Relaxed structures: In0.9375Ga0.0625As/InP on In0.75Al0.25As(001)

Each layer is strained to the substrate's lattice, and an alloy is one quasirandom cell.

Bulk InP, strained in its (001) plane (InP), relaxed in r2SCAN+rVV10:
{"group": "I-4m2", "cell": {"a": 4.229, "c": 5.773}, "sites": [["In", "2d", 0, 0.5, 0.75], ["P", "2b", 0, 0, 0.5]]}

A superlattice of the two layers (24 As, 1 Ga, 47 In and 24 P atoms), relaxed in r2SCAN:
96
Lattice="8.4584 0 0 0 8.4584 0 0 0 35.7609" pbc="T T T"
In 0.003 0.003 0.766
In 4.226 0.003 0.766
In 0.003 4.226 0.766
In 4.226 4.226 0.766
As 2.115 0.013 2.32
As 6.344 0.005 2.304
As 2.115 4.216 2.32
As 6.344 4.224 2.304
In 2.115 6.344 3.843
In 6.344 6.344 3.837
In 2.115 2.115 3.892
In 6.344 2.115 3.856
As 4.25 2.115 5.429
As 8.437 2.115 5.429
As 4.233 6.344 5.382
As 8.455 6.344 5.382
In 4.255 4.251 6.953
In 8.433 4.251 6.953
In 4.255 8.436 6.953
In 8.433 8.436 6.953
As 2.115 0 8.455
As 2.115 4.23 8.455
As 6.344 4.329 8.551
As 6.344 8.359 8.551
In 2.115 2.115 9.991
In 6.344 2.115 9.991
In 2.115 6.344 9.991
Ga 6.344 6.344 9.992
As 4.329 6.344 11.432
As 8.359 6.344 11.432
As -0.001 2.115 11.527
As 4.23 2.115 11.527
In 4.251 4.255 13.029
In 8.437 4.255 13.029
In 4.251 8.433 13.029
In 8.437 8.433 13.029
As 6.344 4.234 14.6
As 2.115 4.251 14.554
As 2.115 8.436 14.554
As 6.344 8.454 14.6
In 2.115 2.115 16.089
In 6.344 2.115 16.135
In 2.115 6.344 16.129
In 6.344 6.344 16.147
As 0.013 2.115 17.661
As 4.216 2.115 17.661
As 0.005 6.344 17.68
As 4.224 6.344 17.68
In 0.004 0.004 19.216
In 4.225 0.004 19.216
In 0.004 4.225 19.216
In 4.225 4.225 19.216
P 2.115 0.002 20.666
P 6.344 0.003 20.657
P 2.115 4.228 20.666
P 6.344 4.226 20.657
In 2.115 2.115 22.11
In 6.344 2.115 22.105
In 2.115 6.344 22.107
In 6.344 6.344 22.1
P 4.23 2.115 23.548
P 8.457 2.115 23.548
P 4.231 6.344 23.546
P 8.457 6.344 23.546
In -0.001 0 24.988
In 4.23 0 24.988
In -0.001 4.23 24.988
In 4.23 4.23 24.988
P 2.115 0 26.429
P 6.344 0 26.431
P 2.115 4.229 26.429
P 6.344 4.229 26.431
In 2.115 2.115 27.871
In 6.344 2.115 27.871
In 2.115 6.344 27.871
In 6.344 6.344 27.871
P 0 2.115 29.313
P 4.229 2.115 29.313
P 0 6.344 29.313
P 4.229 6.344 29.313
In 0 0 30.754
In 4.23 0 30.754
In 0 4.23 30.754
In 4.23 4.23 30.754
P 2.115 0 32.195
P 6.344 -0.001 32.197
P 2.115 4.229 32.195
P 6.344 4.23 32.197
In 2.115 2.115 33.636
In 6.344 2.115 33.638
In 2.115 6.344 33.635
In 6.344 6.344 33.639
P 0.001 2.115 35.079
P 4.228 2.115 35.079
P 0.003 6.344 35.084
P 4.227 6.344 35.084
